Relaxed structures from a DFT study of these cases:
- the reaction O-H* + Mo(NtBu)2(NMe2)2 → O-Mo(NtBu)(NHtBu)(NMe2)2* (Mo(NtBu)2(NMe2)2 = bis(tert-butylimido)bis(dimethylamido)molybdenum) on amorphous Al2O3 with 7.2 OH per nm²
- the reaction O-H* + Mo(NtBu)2(NMe2)2 → O-Mo(NtBu)2(NMe2)* + HNMe2 (Mo(NtBu)2(NMe2)2 = bis(tert-butylimido)bis(dimethylamido)molybdenum) on amorphous Al2O3 with 7.2 OH per nm²
- bis(tert-butylimido)bis(dimethylamido)molybdenum adsorbed on amorphous Al2O3 with 7.2 OH per nm²

They can include metastable forms and reference structures, such as a clean host or a free molecule. Learned potentials proposed many of the starting structures, and made any amorphous part.

A slab (Al72C12H58MoN4O122), relaxed in r2SCAN+rVV10 with the first 104 atoms held:
269
Lattice="14.9465 0 0 -0.4733 14.8365 0 0 0 35" pbc="T T F"
H 10.179 3.767 6
H 2.469 11.185 6
H 1.038 0.044 6.198
H 8.275 7.462 6.198
H 3.041 3.541 6.731
H 10.277 10.959 6.731
O 0.355 0.411 6.761
O 10.582 3.503 6.828
O 7.592 7.829 6.761
O 2.872 10.921 6.828
H 12.92 3.476 7.071
H 5.21 10.894 7.071
O 3.419 3.941 7.52
O 10.655 11.36 7.52
H 5.532 0.909 7.611
H 12.769 8.327 7.611
O 12.959 4.206 7.703
H 6.51 6.627 7.696
O 5.249 11.624 7.703
H 13.746 14.045 7.696
O 0.908 3.279 7.923
O 9.609 5.759 7.856
O 8.144 10.697 7.923
O 1.899 13.177 7.856
O 2.869 1.349 8.008
O 5.553 1.782 8.013
O 10.106 8.767 8.008
O 12.79 9.2 8.013
O 9.796 0.95 8.106
Al 0.861 1.464 8.097
Al 9.611 2.621 8.104
O 7.967 3.343 8.13
Al 11.228 4.802 8.081
O 2.086 8.368 8.106
Al 8.097 8.882 8.097
Al 1.901 10.039 8.104
O 0.257 10.761 8.13
Al 3.518 12.22 8.081
O 6.422 5.827 8.281
O 13.659 13.245 8.281
Al 8.092 5.105 8.485
Al 0.382 12.523 8.485
Al 4.02 2.601 8.626
O 11.853 6.381 8.639
Al 11.257 10.019 8.626
O 4.143 13.8 8.639
O 14.058 1.818 8.656
O 6.348 9.236 8.656
Al 2.06 4.405 8.78
Al 10.14 7.227 8.85
Al 9.296 11.824 8.78
Al 2.43 14.646 8.85
Al 14.329 3.702 8.858
Al 6.62 11.12 8.858
O 3.364 5.818 9.201
O 10.6 13.236 9.201
Al 6.812 2.434 9.336
O 10.482 3.667 9.326
Al 14.048 9.853 9.336
O 2.772 11.086 9.326
Al 10.332 0.011 9.432
O 1.192 0.202 9.424
Al 2.622 7.429 9.432
O 8.428 7.62 9.424
O 5.396 3.583 9.509
O 0.506 5.039 9.528
Al 5.085 5.312 9.5
O 12.633 11.001 9.509
O 7.743 12.458 9.528
Al 12.322 12.73 9.5
O 2.82 3.28 9.972
O 10.057 10.698 9.972
Al 12.64 7.015 10.114
Al 4.93 14.433 10.114
O 6.635 0.832 10.174
Al 13.199 1.684 10.16
O 8.344 5.219 10.245
O 13.872 8.251 10.174
Al 5.489 9.102 10.16
O 0.634 12.638 10.245
O 11.574 0.961 10.329
O 3.864 8.38 10.329
O 13.266 3.426 10.36
O 5.556 10.844 10.36
O 3.74 0.205 10.503
O 10.977 7.623 10.503
O 8.234 2.634 10.619
O 0.524 10.052 10.619
Al 7.493 6.852 10.739
O 1.411 7.275 10.674
Al -0.216 14.27 10.739
O 8.648 14.694 10.674
Al 9.451 3.925 10.782
Al 1.741 11.344 10.782
O 5.783 6.028 10.955
O 13.02 13.446 10.955
O 13.334 5.786 11.122
O 5.624 13.205 11.122
Al 0.322 5.853 11.183
Al 7.559 13.271 11.183
O 14.385 0.993 11.252
O 6.675 8.411 11.252
Al 7.978 1.094 11.604
Al 0.268 8.512 11.604
Al 2.658 3.53 11.645
Al 9.887 10.977 11.646
Al 12.511 4.331 11.697
Al 4.805 11.747 11.703
O 3 11.912 11.938
O 10.707 4.461 11.953
Al 2.937 0.382 12.089
Al 11.046 0.916 12.08
Al 10.178 7.834 12.088
Al 3.341 8.342 12.077
O 1.122 4.364 12.189
O 8.622 6.933 12.211
O 8.358 11.813 12.207
O 0.899 14.351 12.215
O 3.998 4.329 12.496
O 11.243 11.759 12.496
O 9.548 1.703 12.564
O 2.835 2.071 12.576
O 0.142 6.919 12.621
O 1.844 9.123 12.566
O 10.062 9.523 12.585
O 7.378 14.335 12.628
O 12.361 2.032 12.674
Al 5.176 5.748 12.681
O 4.66 9.447 12.651
Al 12.426 13.169 12.686
O 6.604 1.666 12.756
O 13.887 9.122 12.783
Al 13.963 1.241 12.896
Al 6.25 8.654 12.9
O 3.713 6.913 13.046
O 10.952 14.333 13.057
O 11.382 7.205 13.185
O 3.63 14.532 13.223
O 6.638 4.756 13.307
O 13.904 12.199 13.33
O 12.699 4.527 13.51
O 6.224 7.057 13.527
O 5.035 11.93 13.485
O 13.457 14.488 13.528
Al 7.81 6.276 13.698
Al 0.107 13.719 13.72
Al 5.403 0.75 13.799
Al 6.631 3.091 13.799
Al 10.834 4.849 13.807
Al 12.661 8.222 13.785
Al 13.909 10.541 13.845
Al 3.257 12.4 13.811
Al 0.676 3.851 13.87
Al 7.873 11.315 13.892
O 14.482 2.515 13.965
Al 3.678 3.443 14.046
O 6.82 9.907 13.96
Al 10.906 10.855 14.036
Al 9.475 2.047 14.308
O 9.108 5.159 14.331
Al 0.341 6.898 14.326
Al 1.803 9.517 14.304
Al 7.537 14.3 14.333
Al 4.845 10.27 14.397
O 1.467 12.656 14.378
O 5.052 2.441 14.489
Al 12.554 2.779 14.459
O 10.795 3.167 14.531
O 12.308 9.89 14.505
O 3.095 10.66 14.514
H 8.678 4.247 14.639
H 1.08 11.74 14.667
O 8.064 2.931 14.77
O 2.06 3.147 14.774
O 0.105 5.216 14.804
O 0.394 10.38 14.809
O 9.281 10.588 14.779
O 1.272 0.064 14.941
O 9.483 0.326 14.866
O 3.985 5.1 14.893
Al 3.508 7.004 14.907
O 13.62 7.224 14.923
O 8.54 7.449 14.921
O 1.789 7.775 14.877
O 11.224 12.51 14.902
O 7.351 12.65 14.906
Al 10.719 14.388 14.913
O 5.922 14.704 14.981
Al 13.165 5.439 15.08
O 4.575 8.542 15.129
O 12.289 1.081 15.191
O 11.387 5.741 15.341
O 3.731 13.176 15.441
Al 1.57 1.651 15.638
Al 8.756 9.073 15.575
Al 5.526 12.95 15.594
Al 9.873 6.544 15.828
Al 2.156 13.949 15.835
O 13.116 3.788 15.944
H 4.032 5.071 15.865
O 5.429 11.102 15.931
H 11.255 12.456 15.874
H 12.489 1.008 16.133
H 4.813 8.485 16.062
O 3.097 0.878 16.239
O 10.307 8.336 16.234
H 13.935 3.418 16.332
H 6.218 10.651 16.297
O 3.604 6.704 16.68
O 10.745 14.107 16.698
H 3.85 1.162 16.796
O 0.443 2.231 16.833
H 10.976 8.682 16.823
O 7.613 9.546 16.804
H 9.34 3.126 16.904
H 5.995 3.142 16.992
H 10.32 1.656 17.053
H 4.261 3.497 17.198
H 2.936 7.103 17.236
H 9.965 14.397 17.17
O 9.184 5.914 17.278
O 1.514 13.384 17.341
H 7.379 8.864 17.437
H 7.968 13.12 17.401
H 0.157 1.597 17.492
H 1.339 12.451 17.462
C 9.898 2.5 17.6
N 5.86 13.324 17.584
C 5.164 3.116 17.693
H 9.589 5.143 17.674
H 7.138 11.62 17.809
H 4.509 11.699 17.862
H 10.732 3.078 18.006
C 7.151 12.698 17.986
N 7.862 1.295 18.134
N 4.915 1.75 18.152
C 4.743 12.66 18.322
H 3.833 13.265 18.27
Mo 6.371 0.435 18.444
H 5.375 3.783 18.537
H 2.906 2.21 18.602
C 8.98 2.019 18.722
H 7.917 3.91 18.78
C 3.768 1.716 19.066
H 7.348 12.863 19.05
H 10.145 0.231 19.156
H 3.481 0.689 19.29
H 5.02 12.513 19.367
C 8.422 3.235 19.472
C 9.74 1.099 19.679
H 4.003 2.241 20
H 9.236 3.784 19.952
N 6.24 0.079 20.138
H 10.573 1.638 20.134
H 7.713 2.921 20.239
H 9.077 0.745 20.47
H 3.996 13.461 21.448
H 6.414 12.663 21.454
H 7.737 13.83 21.601
C 5.757 14.731 21.568
H 4.111 0.326 21.772
C 6.723 13.596 21.928
H 7.675 1.451 22.037
H 5.997 2.012 21.969
C 4.33 14.348 21.987
C 6.644 1.188 22.274
H 6.732 13.446 23.009
H 4.3 14.138 23.058
H 6.56 1.063 23.355

A slab (Al72C12H58MoN4O122), relaxed in r2SCAN+rVV10 with the first 104 atoms held:
269
Lattice="14.9465 0 0 -0.4733 14.8365 0 0 0 35" pbc="T T F"
H 10.179 3.767 6
H 2.469 11.185 6
H 1.038 0.044 6.198
H 8.275 7.462 6.198
H 3.041 3.541 6.731
H 10.277 10.959 6.731
O 0.355 0.411 6.761
O 10.582 3.503 6.828
O 7.592 7.829 6.761
O 2.872 10.921 6.828
H 12.92 3.476 7.071
H 5.21 10.894 7.071
O 3.419 3.941 7.52
O 10.655 11.36 7.52
H 5.532 0.909 7.611
H 12.769 8.327 7.611
O 12.959 4.206 7.703
H 6.51 6.627 7.696
O 5.249 11.624 7.703
H 13.746 14.045 7.696
O 0.908 3.279 7.923
O 9.609 5.759 7.856
O 8.144 10.697 7.923
O 1.899 13.177 7.856
O 2.869 1.349 8.008
O 5.553 1.782 8.013
O 10.106 8.767 8.008
O 12.79 9.2 8.013
O 9.796 0.95 8.106
Al 0.861 1.464 8.097
Al 9.611 2.621 8.104
O 7.967 3.343 8.13
Al 11.228 4.802 8.081
O 2.086 8.368 8.106
Al 8.097 8.882 8.097
Al 1.901 10.039 8.104
O 0.257 10.761 8.13
Al 3.518 12.22 8.081
O 6.422 5.827 8.281
O 13.659 13.245 8.281
Al 8.092 5.105 8.485
Al 0.382 12.523 8.485
Al 4.02 2.601 8.626
O 11.853 6.381 8.639
Al 11.257 10.019 8.626
O 4.143 13.8 8.639
O 14.058 1.818 8.656
O 6.348 9.236 8.656
Al 2.06 4.405 8.78
Al 10.14 7.227 8.85
Al 9.296 11.824 8.78
Al 2.43 14.646 8.85
Al 14.329 3.702 8.858
Al 6.62 11.12 8.858
O 3.364 5.818 9.201
O 10.6 13.236 9.201
Al 6.812 2.434 9.336
O 10.482 3.667 9.326
Al 14.048 9.853 9.336
O 2.772 11.086 9.326
Al 10.332 0.011 9.432
O 1.192 0.202 9.424
Al 2.622 7.429 9.432
O 8.428 7.62 9.424
O 5.396 3.583 9.509
O 0.506 5.039 9.528
Al 5.085 5.312 9.5
O 12.633 11.001 9.509
O 7.743 12.458 9.528
Al 12.322 12.73 9.5
O 2.82 3.28 9.972
O 10.057 10.698 9.972
Al 12.64 7.015 10.114
Al 4.93 14.433 10.114
O 6.635 0.832 10.174
Al 13.199 1.684 10.16
O 8.344 5.219 10.245
O 13.872 8.251 10.174
Al 5.489 9.102 10.16
O 0.634 12.638 10.245
O 11.574 0.961 10.329
O 3.864 8.38 10.329
O 13.266 3.426 10.36
O 5.556 10.844 10.36
O 3.74 0.205 10.503
O 10.977 7.623 10.503
O 8.234 2.634 10.619
O 0.524 10.052 10.619
Al 7.493 6.852 10.739
O 1.411 7.275 10.674
Al -0.216 14.27 10.739
O 8.648 14.694 10.674
Al 9.451 3.925 10.782
Al 1.741 11.344 10.782
O 5.783 6.028 10.955
O 13.02 13.446 10.955
O 13.334 5.786 11.122
O 5.624 13.205 11.122
Al 0.322 5.853 11.183
Al 7.559 13.271 11.183
O 14.385 0.993 11.252
O 6.675 8.411 11.252
Al 7.978 1.094 11.604
Al 0.268 8.512 11.604
Al 2.66 3.53 11.645
Al 9.891 10.976 11.641
Al 12.508 4.33 11.7
Al 4.815 11.747 11.721
O 3.009 11.905 11.942
O 10.703 4.463 11.957
Al 2.933 0.383 12.087
Al 11.047 0.922 12.082
Al 10.176 7.83 12.086
Al 3.338 8.337 12.08
O 1.125 4.369 12.189
O 8.616 6.931 12.213
O 8.357 11.802 12.194
O 0.9 14.347 12.208
O 3.998 4.327 12.495
O 11.241 11.765 12.492
O 9.547 1.705 12.566
O 2.832 2.071 12.575
O 0.134 6.921 12.614
O 1.844 9.128 12.561
O 10.066 9.519 12.566
O 7.385 14.34 12.617
O 6.604 1.682 12.747
O 12.361 2.049 12.667
Al 5.176 5.745 12.695
O 4.657 9.441 12.671
Al 12.421 13.177 12.687
O 13.892 9.125 12.784
Al 13.956 1.249 12.897
Al 6.255 8.653 12.899
O 3.712 6.917 13.061
O 10.956 14.343 13.065
O 11.386 7.207 13.175
O 3.625 14.529 13.219
O 6.638 4.756 13.317
O 13.896 12.202 13.328
O 12.693 4.532 13.514
O 6.22 7.064 13.542
O 5.027 11.935 13.531
O 13.46 14.495 13.529
Al 7.809 6.28 13.708
Al 0.104 13.72 13.71
Al 5.412 0.746 13.768
Al 6.629 3.091 13.819
Al 10.824 4.856 13.813
Al 12.66 8.224 13.778
Al 13.904 10.545 13.843
Al 3.23 12.394 13.809
Al 0.678 3.861 13.869
Al 7.895 11.285 13.875
O 14.492 2.516 13.97
Al 3.684 3.442 14.05
O 6.795 9.913 13.968
Al 10.916 10.862 14.033
Al 9.473 2.047 14.31
O 9.096 5.153 14.345
Al 0.325 6.9 14.317
Al 1.791 9.513 14.3
Al 7.557 14.281 14.319
Al 4.823 10.232 14.422
O 1.449 12.649 14.362
O 5.045 2.42 14.499
Al 12.551 2.795 14.465
O 10.789 3.168 14.541
O 12.308 9.889 14.502
O 3.084 10.659 14.51
H 8.671 4.242 14.652
H 1.052 11.73 14.654
O 8.061 2.916 14.789
O 2.06 3.149 14.777
O 0.103 5.221 14.805
O 0.391 10.392 14.808
O 9.302 10.561 14.754
O 1.292 0.074 14.918
O 9.49 0.328 14.873
O 4.033 5.084 14.883
Al 3.49 7.004 14.924
O 13.613 7.229 14.921
O 8.566 7.459 14.911
O 1.762 7.779 14.861
O 11.224 12.512 14.903
O 7.355 12.622 14.855
Al 10.73 14.397 14.935
O 5.925 14.672 14.914
Al 13.152 5.448 15.085
O 12.307 1.099 15.184
O 4.515 8.54 15.221
O 11.375 5.761 15.334
O 3.7 13.165 15.446
Al 5.52 12.925 15.487
Al 1.515 1.665 15.63
Al 8.755 9.072 15.593
Al 2.127 13.94 15.839
O 13.106 3.806 15.942
H 4.059 5.073 15.859
Al 9.856 6.53 15.865
H 11.292 12.442 15.871
H 12.711 0.958 16.048
O 5.435 11.076 15.999
H 4.525 8.673 16.192
H 6.308 10.599 16.202
H 13.911 3.42 16.347
O 3.002 0.887 16.353
O 10.239 8.321 16.359
O 7.533 9.681 16.65
O 3.423 6.64 16.679
O 10.795 14.073 16.695
H 3.776 1.24 16.789
O 0.332 2.22 16.781
H 2.668 10.86 16.9
H 10.871 8.641 17.001
H 2.549 6.616 17.068
H 2.186 9.182 17.179
H 7.67 14.326 17.161
H 5.945 0.487 17.301
O 9.198 5.869 17.307
O 1.404 13.318 17.279
H 10.324 14.657 17.287
H 1.219 12.385 17.369
H 7.879 12.576 17.357
N 5.857 13.247 17.417
H 9.315 4.94 17.5
H 0.224 1.722 17.593
H 7.428 9.572 17.598
C 2.656 10.06 17.645
C 7.3 13.436 17.69
H 4.091 14.318 17.843
C 5.169 14.455 17.902
N 4.009 9.742 18.065
Mo 5.113 11.396 18.397
H 2.021 10.369 18.493
H 3.43 7.84 18.714
H 7.468 13.596 18.759
H 5.427 14.65 18.947
C 4.013 8.691 19.073
H 9.064 9.852 19.143
H 5.032 8.346 19.242
N 6.51 10.689 19.179
H 7.993 8.488 19.531
H 1.994 13.656 19.477
N 4.183 12.196 19.625
C 8.428 9.414 19.915
H 3.591 9.03 20.032
H 3.244 14.782 20.018
H 8.64 12.119 20.051
C 7.338 10.408 20.338
C 2.627 13.935 20.32
H 1.867 11.341 20.67
H 9.057 9.161 20.771
C 7.989 11.706 20.822
C 3.506 12.759 20.767
H 6.094 8.822 21.149
H 7.228 12.447 21.072
H 2.002 14.255 21.158
H 5.205 13.977 21.346
C 6.482 9.794 21.45
C 2.623 11.666 21.385
H 5.638 10.443 21.681
H 3.225 10.802 21.673
H 8.591 11.509 21.711
C 4.53 13.248 21.797
H 5.122 12.423 22.191
H 2.121 12.055 22.273
H 7.083 9.662 22.352
H 4.014 13.73 22.63

A slab (Al72C12H58MoN4O122), relaxed in r2SCAN+rVV10 with the first 104 atoms held:
269
Lattice="14.9465 0 0 -0.4733 14.8365 0 0 0 35" pbc="T T F"
H 10.179 3.767 6
H 2.469 11.185 6
H 1.038 0.044 6.198
H 8.275 7.462 6.198
H 3.041 3.541 6.731
H 10.277 10.959 6.731
O 0.355 0.411 6.761
O 10.582 3.503 6.828
O 7.592 7.829 6.761
O 2.872 10.921 6.828
H 12.92 3.476 7.071
H 5.21 10.894 7.071
O 3.419 3.941 7.52
O 10.655 11.36 7.52
H 5.532 0.909 7.611
H 12.769 8.327 7.611
O 12.959 4.206 7.703
H 6.51 6.627 7.696
O 5.249 11.624 7.703
H 13.746 14.045 7.696
O 0.908 3.279 7.923
O 9.609 5.759 7.856
O 8.144 10.697 7.923
O 1.899 13.177 7.856
O 2.869 1.349 8.008
O 5.553 1.782 8.013
O 10.106 8.767 8.008
O 12.79 9.2 8.013
O 9.796 0.95 8.106
Al 0.861 1.464 8.097
Al 9.611 2.621 8.104
O 7.967 3.343 8.13
Al 11.228 4.802 8.081
O 2.086 8.368 8.106
Al 8.097 8.882 8.097
Al 1.901 10.039 8.104
O 0.257 10.761 8.13
Al 3.518 12.22 8.081
O 6.422 5.827 8.281
O 13.659 13.245 8.281
Al 8.092 5.105 8.485
Al 0.382 12.523 8.485
Al 4.02 2.601 8.626
O 11.853 6.381 8.639
Al 11.257 10.019 8.626
O 4.143 13.8 8.639
O 14.058 1.818 8.656
O 6.348 9.236 8.656
Al 2.06 4.405 8.78
Al 10.14 7.227 8.85
Al 9.296 11.824 8.78
Al 2.43 14.646 8.85
Al 14.329 3.702 8.858
Al 6.62 11.12 8.858
O 3.364 5.818 9.201
O 10.6 13.236 9.201
Al 6.812 2.434 9.336
O 10.482 3.667 9.326
Al 14.048 9.853 9.336
O 2.772 11.086 9.326
Al 10.332 0.011 9.432
O 1.192 0.202 9.424
Al 2.622 7.429 9.432
O 8.428 7.62 9.424
O 5.396 3.583 9.509
O 0.506 5.039 9.528
Al 5.085 5.312 9.5
O 12.633 11.001 9.509
O 7.743 12.458 9.528
Al 12.322 12.73 9.5
O 2.82 3.28 9.972
O 10.057 10.698 9.972
Al 12.64 7.015 10.114
Al 4.93 14.433 10.114
O 6.635 0.832 10.174
Al 13.199 1.684 10.16
O 8.344 5.219 10.245
O 13.872 8.251 10.174
Al 5.489 9.102 10.16
O 0.634 12.638 10.245
O 11.574 0.961 10.329
O 3.864 8.38 10.329
O 13.266 3.426 10.36
O 5.556 10.844 10.36
O 3.74 0.205 10.503
O 10.977 7.623 10.503
O 8.234 2.634 10.619
O 0.524 10.052 10.619
Al 7.493 6.852 10.739
O 1.411 7.275 10.674
Al -0.216 14.27 10.739
O 8.648 14.694 10.674
Al 9.451 3.925 10.782
Al 1.741 11.344 10.782
O 5.783 6.028 10.955
O 13.02 13.446 10.955
O 13.334 5.786 11.122
O 5.624 13.205 11.122
Al 0.322 5.853 11.183
Al 7.559 13.271 11.183
O 14.385 0.993 11.252
O 6.675 8.411 11.252
Al 7.978 1.094 11.604
Al 0.268 8.512 11.604
Al 2.657 3.55 11.641
Al 9.898 10.975 11.642
Al 12.511 4.327 11.7
Al 4.804 11.743 11.702
O 10.71 4.459 11.951
O 2.998 11.882 11.954
Al 2.94 0.408 12.087
Al 11.051 0.924 12.083
Al 10.18 7.832 12.088
Al 3.343 8.341 12.085
O 1.121 4.373 12.191
O 8.623 6.935 12.203
O 8.36 11.797 12.189
O 0.91 14.35 12.21
O 3.995 4.339 12.499
O 11.239 11.765 12.504
O 9.55 1.7 12.57
O 2.817 2.096 12.577
O 0.15 6.92 12.624
O 1.842 9.121 12.569
O 10.066 9.522 12.574
O 7.385 14.339 12.623
O 12.363 2.052 12.659
Al 5.183 5.748 12.688
O 4.655 9.47 12.66
Al 12.426 13.17 12.685
O 6.629 1.691 12.764
O 13.885 9.117 12.775
Al 13.952 1.243 12.898
Al 6.245 8.657 12.898
O 3.727 6.925 13.07
O 10.967 14.343 13.067
O 11.393 7.205 13.173
O 3.665 14.6 13.182
O 6.633 4.76 13.325
O 13.89 12.192 13.321
O 12.7 4.532 13.513
O 6.233 7.063 13.527
O 4.997 11.954 13.514
O 13.472 14.488 13.534
Al 7.823 6.284 13.701
Al 0.114 13.708 13.708
Al 5.422 0.78 13.78
Al 6.642 3.102 13.833
Al 10.831 4.861 13.811
Al 12.665 8.216 13.79
Al 13.894 10.535 13.831
Al 3.137 12.291 13.809
Al 0.682 3.846 13.872
Al 7.921 11.265 13.871
O 14.489 2.509 13.969
Al 3.669 3.43 14.042
O 6.782 9.928 13.962
Al 10.91 10.846 14.043
Al 9.48 2.055 14.313
O 9.101 5.138 14.29
Al 0.35 6.882 14.329
Al 1.779 9.478 14.312
O 1.409 12.587 14.344
Al 7.583 14.299 14.327
O 5.054 2.444 14.5
Al 12.561 2.803 14.461
O 10.8 3.169 14.542
O 12.312 9.886 14.498
Al 4.855 10.215 14.465
O 3.096 10.595 14.536
H 8.688 4.253 14.631
H 0.989 11.675 14.662
O 8.063 2.9 14.808
O 2.053 3.122 14.787
O 0.108 5.207 14.805
O 0.376 10.357 14.804
O 9.296 10.552 14.77
O 7.352 12.626 14.811
O 1.325 0.042 14.927
O 9.512 0.331 14.881
O 3.964 5.078 14.906
Al 3.519 6.984 14.946
O 13.635 7.227 14.926
O 8.565 7.451 14.901
O 1.801 7.758 14.884
O 11.204 12.509 14.919
Al 10.755 14.402 14.935
O 5.919 14.636 14.92
Al 13.161 5.45 15.087
Al 5.462 12.855 15.099
O 12.334 1.105 15.173
O 4.626 8.522 15.182
O 11.383 5.767 15.327
O 3.685 13.173 15.349
Al 1.524 1.639 15.644
Al 8.767 9.055 15.629
O 13.108 3.81 15.945
H 4.033 5.017 15.875
Al 9.901 6.599 15.88
O 5.413 11.214 15.946
H 11.286 12.418 15.881
Al 2.154 13.932 15.861
H 12.825 0.941 15.987
H 5.131 8.356 15.989
H 6.215 10.804 16.342
O 3.021 0.879 16.367
H 13.909 3.424 16.354
O 10.26 8.34 16.351
O 3.607 6.64 16.692
O 7.531 9.581 16.737
O 10.827 14.111 16.703
O 0.311 2.161 16.777
H 3.661 1.194 17.005
H 10.742 8.658 17.204
H 9.333 4.879 17.35
O 9.229 5.827 17.273
H 3.241 7.261 17.32
O 1.46 13.264 17.284
H 10.446 14.796 17.253
H 13.222 9.397 17.489
H 1.62 12.348 17.505
H 0.232 1.694 17.61
H 7.703 9.33 17.657
H 8.967 12.857 17.748
H 12.478 7.177 18.024
H 12.349 10.804 18.109
H 7.152 6.946 18.213
H 7.956 11.47 18.19
C 12.647 9.78 18.342
H 6.036 8.271 18.635
N 11.47 8.941 18.563
C 8.627 12.23 18.581
C 11.857 7.559 18.846
H 10.97 6.929 18.918
H 11.089 13.221 18.903
C 6.614 7.431 19.029
H 13.31 9.802 19.218
N 9.78 11.618 19.223
H 8.083 12.866 19.293
H 5.91 6.712 19.455
N 8.557 8.817 19.515
C 10.709 12.618 19.735
H 12.436 7.48 19.775
Mo 10.032 9.765 19.752
H 8.853 6.168 19.864
C 7.594 7.902 20.11
H 11.552 12.144 20.237
H 10.208 13.282 20.452
C 8.344 6.692 20.675
H 6.321 9.51 20.809
H 7.645 6.004 21.155
C 6.839 8.641 21.219
H 9.081 7.017 21.412
N 10.647 9.67 21.383
H 6.1 7.981 21.678
H 7.533 8.983 21.988
H 12.872 8.405 22.157
H 12.763 10.913 22.42
H 11.457 7.407 22.53
C 11.116 9.538 22.735
C 12.014 8.299 22.822
H 11.287 11.681 23.028
C 11.918 10.793 23.1
H 9.358 8.484 23.442
H 9.254 10.246 23.588
C 9.921 9.387 23.68
H 12.379 8.166 23.843
H 12.302 10.719 24.12
H 10.264 9.321 24.714
